Relaxed structures: P-3m1 La2O2Se(0001) on P41212 SiO2(001)

5 cells of La2O2Se(0001) on 3 of SiO2(001), with [1-100] along [110]; the film is strained by +3.2% and −0.7% in the plane and −0.9% along its normal. The learned potential PET-MAD placed the film on the substrate, for up to three pairs of terminations. DFT then relaxed up to 6 Å on each side of the interface, with the rest of the substrate held and the rest of the film rigid, and the same atoms of each slab alone.

The interface (30 La, 96 O, 15 Se and 33 Si atoms), relaxed in r2SCAN+rVV10:
174
Lattice="4.9536 4.9536 0 -9.9073 4.9536 0 0 0 53.76" pbc="T T F"
O -1.911 1.301 7.238
O -6.864 6.255 7.238
O -1.911 6.255 7.238
Si -8.001 5.896 8.163
Si -3.047 5.896 8.163
Si 1.907 5.896 8.163
O -8.646 4.457 8.463
O -3.693 4.457 8.463
O 1.261 4.457 8.463
O -3.732 1.936 9.235
O 1.221 1.936 9.235
O -3.732 6.889 9.235
Si -3.45 3.454 9.71
Si 1.504 3.454 9.71
Si -3.45 8.407 9.71
O -6.868 3.633 10.182
O -1.915 3.633 10.182
O 3.039 3.633 10.182
O -4.394 3.786 10.97
O 0.56 3.786 10.97
O -4.394 8.74 10.97
Si -5.921 3.989 11.438
Si -0.968 3.989 11.438
Si 3.986 3.989 11.438
O -6.139 5.525 11.881
O -1.185 5.525 11.881
O 3.769 5.525 11.881
O -1.302 3.046 12.702
O -6.256 7.999 12.702
O -1.302 7.999 12.702
Si -1.513 1.512 13.152
Si -6.466 6.466 13.152
Si -1.513 6.466 13.152
O -7.999 6.256 13.602
O -3.046 6.256 13.602
O 1.908 6.256 13.602
O -0.569 1.174 14.416
O -5.523 6.128 14.416
O -0.569 6.128 14.416
Si 0.964 0.964 14.866
Si -3.989 5.918 14.866
Si 0.964 5.918 14.866
O -8.733 4.385 15.316
O -3.779 4.385 15.316
O 1.174 4.385 15.316
O -3.651 1.908 16.13
O 1.302 1.908 16.13
O -3.651 6.862 16.13
Si -3.441 3.441 16.58
Si 1.512 3.441 16.58
Si -3.441 8.395 16.58
O -6.862 3.651 17.03
O -1.908 3.651 17.03
O 3.046 3.651 17.03
O -4.385 3.779 17.844
O 0.569 3.779 17.844
O -4.385 8.733 17.844
Si -5.918 3.989 18.294
Si -0.964 3.989 18.294
Si 3.989 3.989 18.294
O -6.128 5.523 18.744
O -1.174 5.523 18.744
O 3.779 5.523 18.744
O -1.302 3.046 19.557
O -6.256 7.999 19.557
O -1.302 7.999 19.557
Si -1.513 1.512 20.007
Si -6.466 6.466 20.007
Si -1.513 6.466 20.007
O -3.065 6.235 20.348
O -7.988 6.248 20.499
O 1.908 6.228 20.483
O -0.602 1.238 21.281
O -5.484 6.108 21.265
O -0.578 6.132 21.286
Si 0.909 0.94 21.708
Si -3.927 5.892 21.661
Si 0.96 5.927 21.761
O -3.604 4.387 22.145
O -4.016 9.275 22.053
O 1.148 4.393 22.256
O -3.445 6.863 22.863
O 1.2 1.837 23.014
O -3.655 1.941 23.015
Si -3.438 8.416 23.287
Si 1.504 3.366 23.446
Si -3.42 3.478 23.479
O -6.932 4.081 23.563
O 3.077 3.425 23.786
O -1.945 3.62 24.137
O -4.534 3.924 24.559
O -4.376 8.496 24.615
O 0.657 3.708 24.795
Si -6.018 4.538 24.821
O -5.798 6.178 24.919
Si -5.843 7.821 24.944
Si -0.884 3.505 25.381
O -0.931 2.126 26.212
O -6.677 4.012 26.174
O -6.221 8.418 26.379
O -1.091 4.65 26.518
O -3.616 7.08 27.241
O -7.713 6.214 27.329
O -4.455 3.338 27.447
La -4.087 9.313 27.391
La 1.613 3.259 27.609
La -1.345 6.832 27.555
La -5.315 5.601 27.772
La -2.438 2.799 27.982
Se 0.958 5.764 29.61
Se -0.066 1.905 29.739
Se -5.986 7.956 29.712
Se -6.979 3.945 29.782
Se -2.945 5.04 29.82
La -4.673 3.276 31.788
La -0.698 4.258 31.79
La 3.26 5.241 31.775
La -7.639 6.249 31.774
La -3.684 7.256 31.788
O -2.367 2.599 32.406
O 1.596 3.59 32.406
O -5.339 5.572 32.406
O -1.376 6.562 32.406
O -4.348 9.534 32.406
O -4.657 3.282 34.159
O -0.694 4.273 34.159
O 3.269 5.264 34.159
O -7.629 6.255 34.159
O -3.667 7.245 34.159
La -2.354 2.613 34.781
La 1.609 3.603 34.781
La -5.326 5.585 34.781
La -1.363 6.575 34.781
La -4.336 9.548 34.781
Se -0.042 1.948 36.825
Se -6.977 3.929 36.825
Se -3.014 4.92 36.825
Se 0.948 5.91 36.825
Se -5.987 7.892 36.825
La -4.667 3.268 38.869
La -0.704 4.259 38.869
La 3.259 5.249 38.869
La -7.639 6.24 38.869
La -3.676 7.231 38.869
O -2.367 2.599 39.491
O 1.596 3.59 39.491
O -5.339 5.572 39.491
O -1.376 6.562 39.491
O -4.348 9.534 39.491
O -4.657 3.282 41.244
O -0.694 4.273 41.244
O 3.269 5.264 41.244
O -7.629 6.255 41.244
O -3.667 7.245 41.244
La -2.354 2.613 41.867
La 1.609 3.603 41.867
La -5.326 5.585 41.867
La -1.363 6.575 41.867
La -4.336 9.548 41.867
Se -0.05 1.944 43.924
Se -6.985 3.925 43.924
Se -3.023 4.916 43.924
Se 0.94 5.907 43.924
Se -5.995 7.888 43.924
La -4.681 3.261 45.986
La -0.718 4.252 45.986
La 3.245 5.242 45.986
La -7.653 6.233 45.986
La -3.69 7.224 45.986
O -2.357 2.61 46.516
O 1.606 3.601 46.516
O -5.329 5.583 46.516
O -1.366 6.573 46.516
O -4.338 9.545 46.516

The strained slab of P-3m1 La2O2Se(0001) alone (30 La, 30 O and 15 Se atoms), relaxed in r2SCAN+rVV10:
75
Lattice="4.9536 4.9536 0 -9.9073 4.9536 0 0 0 33.6" pbc="T T F"
O -4.641 3.277 7.13
O -0.678 4.268 7.13
O 3.285 5.259 7.13
O -7.614 6.249 7.13
O -3.651 7.24 7.13
La -2.314 2.636 7.671
La 1.649 3.627 7.671
La -5.286 5.609 7.671
La -1.323 6.599 7.671
La -4.295 9.571 7.671
Se -0.014 1.962 9.714
Se -6.949 3.943 9.714
Se -2.986 4.934 9.714
Se 0.977 5.925 9.714
Se -5.958 7.906 9.714
La -4.645 3.275 11.755
La -0.682 4.265 11.755
La 3.28 5.256 11.755
La -7.618 6.247 11.755
La -3.655 7.237 11.755
O -2.346 2.601 12.381
O 1.617 3.592 12.381
O -5.318 5.574 12.381
O -1.355 6.564 12.381
O -4.327 9.537 12.381
O -4.636 3.284 14.134
O -0.673 4.275 14.134
O 3.29 5.266 14.134
O -7.608 6.257 14.134
O -3.645 7.247 14.134
La -2.333 2.615 14.757
La 1.63 3.605 14.757
La -5.305 5.587 14.757
La -1.342 6.577 14.757
La -4.315 9.55 14.757
Se -0.021 1.95 16.8
Se -6.956 3.931 16.8
Se -2.993 4.922 16.8
Se 0.969 5.912 16.8
Se -5.966 7.894 16.8
La -4.646 3.27 18.845
La -0.683 4.261 18.845
La 3.28 5.251 18.845
La -7.618 6.242 18.845
La -3.655 7.233 18.845
O -2.346 2.601 19.467
O 1.617 3.592 19.467
O -5.318 5.574 19.467
O -1.355 6.564 19.467
O -4.327 9.537 19.467
O -4.636 3.284 21.22
O -0.673 4.275 21.22
O 3.29 5.266 21.22
O -7.608 6.257 21.22
O -3.645 7.247 21.22
La -2.333 2.615 21.842
La 1.63 3.605 21.842
La -5.305 5.587 21.842
La -1.342 6.577 21.842
La -4.315 9.55 21.842
Se -0.029 1.946 23.899
Se -6.964 3.927 23.899
Se -3.001 4.918 23.899
Se 0.962 5.909 23.899
Se -5.973 7.89 23.899
La -4.66 3.263 25.961
La -0.697 4.254 25.961
La 3.266 5.244 25.961
La -7.632 6.235 25.961
La -3.669 7.226 25.961
O -2.336 2.612 26.491
O 1.627 3.603 26.491
O -5.308 5.585 26.491
O -1.345 6.575 26.491
O -4.317 9.547 26.491

The interface (30 La, 96 O, 15 Se and 33 Si atoms), relaxed in r2SCAN+rVV10:
174
Lattice="4.9536 4.9536 0 -9.9073 4.9536 0 0 0 51.84" pbc="T T F"
O -0.788 1.311 6.616
O -5.742 6.264 6.616
O -0.788 6.264 6.616
Si 0.475 0.944 7.361
Si -4.478 5.897 7.361
Si 0.475 5.897 7.361
O -8.805 4.433 7.528
O -3.851 4.433 7.528
O 1.103 4.433 7.528
O -3.611 1.916 8.296
O 1.343 1.916 8.296
O -3.611 6.87 8.296
Si -3.424 3.457 8.746
Si 1.529 3.457 8.746
Si -3.424 8.41 8.746
O -6.844 3.669 9.184
O -1.89 3.669 9.184
O 3.064 3.669 9.184
O -4.367 3.775 10.026
O 0.586 3.775 10.026
O -4.367 8.728 10.026
Si -5.907 3.99 10.459
Si -0.953 3.99 10.459
Si -5.907 8.944 10.459
O -6.117 5.529 10.897
O -1.163 5.53 10.897
O 3.791 5.529 10.897
O -1.302 3.046 11.717
O -6.256 7.999 11.717
O -1.302 7.999 11.717
Si -1.513 1.512 12.167
Si -6.466 6.466 12.167
Si -1.513 6.466 12.167
O -7.999 6.256 12.617
O -3.046 6.256 12.617
O 1.908 6.256 12.617
O -0.569 1.174 13.431
O -5.523 6.128 13.431
O -0.569 6.128 13.431
Si 0.964 0.964 13.88
Si -3.989 5.918 13.88
Si 0.964 5.918 13.88
O -8.733 4.385 14.33
O -3.779 4.385 14.33
O 1.174 4.385 14.33
O -3.651 1.908 15.144
O 1.302 1.908 15.144
O -3.651 6.862 15.144
Si -3.441 3.441 15.594
Si 1.512 3.441 15.594
Si -3.441 8.395 15.594
O -6.862 3.651 16.044
O -1.908 3.651 16.044
O 3.046 3.651 16.044
O -4.385 3.779 16.858
O 0.569 3.779 16.858
O -4.385 8.733 16.858
Si -5.918 3.989 17.308
Si -0.964 3.989 17.308
Si 3.989 3.989 17.308
O -6.128 5.523 17.758
O -1.174 5.523 17.758
O 3.779 5.523 17.758
O -1.302 3.046 18.572
O -6.256 7.999 18.572
O -1.302 7.999 18.572
Si -1.513 1.512 19.022
Si -6.466 6.466 19.022
Si -1.513 6.466 19.022
O -8.008 6.132 19.36
O -3.054 6.204 19.441
O 1.927 6.307 19.562
O -0.528 1.307 20.297
O -5.519 6.071 20.277
O -0.595 6.155 20.295
Si 1.004 1.004 20.687
Si -3.973 5.87 20.725
Si 0.921 6.008 20.799
O 1.129 4.453 21.191
O -3.66 4.401 21.313
O -4.002 9.406 21.265
O 1.72 1.976 21.774
O -3.646 6.883 21.928
O -3.841 1.973 22.104
Si 1.721 3.494 22.32
Si -3.491 8.391 22.401
Si -3.542 3.47 22.644
O -6.92 3.809 22.721
O 3.156 4.053 22.83
O -2.041 3.328 23.251
O 0.749 3.397 23.615
O -4.583 4.058 23.777
O -4.361 8.512 23.792
Si -0.768 3.918 24.078
Si -6.21 4.225 24.108
Si 4.136 4.373 24.1
O -0.792 5.491 24.11
O -0.379 0.896 24.528
O -6.625 5.682 24.701
O -1.588 8.192 25.359
O 3.485 3.734 25.452
O -0.691 3.365 25.629
La 1.739 2.193 25.735
O -3.918 2.164 26.088
O -3.262 5.983 26.087
La -0.889 5.786 26.373
La -3.833 8.03 26.366
La -1.921 1.415 26.457
La -4.611 4.283 26.648
Se 0.532 0.684 28.222
Se 1.435 4.58 28.338
Se -5.599 6.67 28.388
Se -2.409 3.713 28.551
Se -1.583 7.75 28.574
La 3.745 4.016 30.442
La -0.192 3.037 30.467
La -7.149 5.028 30.482
La -3.194 6.001 30.489
La 0.786 6.981 30.477
O -1.874 1.367 31.096
O 2.089 2.357 31.096
O -4.846 4.339 31.096
O -0.883 5.33 31.096
O -3.856 8.302 31.096
O -0.201 3.04 32.849
O 3.761 4.031 32.849
O -7.137 5.022 32.849
O -3.174 6.013 32.849
O 0.789 7.003 32.849
La -1.861 1.38 33.471
La 2.102 2.371 33.471
La -4.834 4.352 33.471
La -0.871 5.343 33.471
La -3.843 8.315 33.471
Se 0.45 0.715 35.515
Se -2.522 3.687 35.515
Se 1.441 4.678 35.515
Se -5.494 6.659 35.515
Se -1.531 7.65 35.515
La -0.211 3.026 37.559
La 3.751 4.017 37.559
La -7.147 5.007 37.559
La -3.184 5.998 37.559
La 0.779 6.989 37.559
O -1.874 1.367 38.182
O 2.089 2.357 38.182
O -4.846 4.339 38.182
O -0.883 5.33 38.182
O -3.856 8.302 38.182
O -0.201 3.04 39.934
O 3.761 4.031 39.934
O -7.137 5.022 39.934
O -3.174 6.013 39.934
O 0.789 7.003 39.934
La -1.861 1.38 40.557
La 2.102 2.371 40.557
La -4.834 4.352 40.557
La -0.871 5.343 40.557
La -3.843 8.315 40.557
Se 0.443 0.711 42.614
Se -2.53 3.683 42.614
Se 1.433 4.674 42.614
Se -5.502 6.655 42.614
Se -1.539 7.646 42.614
La -0.225 3.019 44.676
La 3.737 4.01 44.676
La -7.161 5 44.676
La -3.198 5.991 44.676
La 0.765 6.982 44.676
O -1.864 1.377 45.206
O 2.099 2.368 45.206
O -4.837 4.35 45.206
O -0.874 5.34 45.206
O -3.846 8.313 45.206
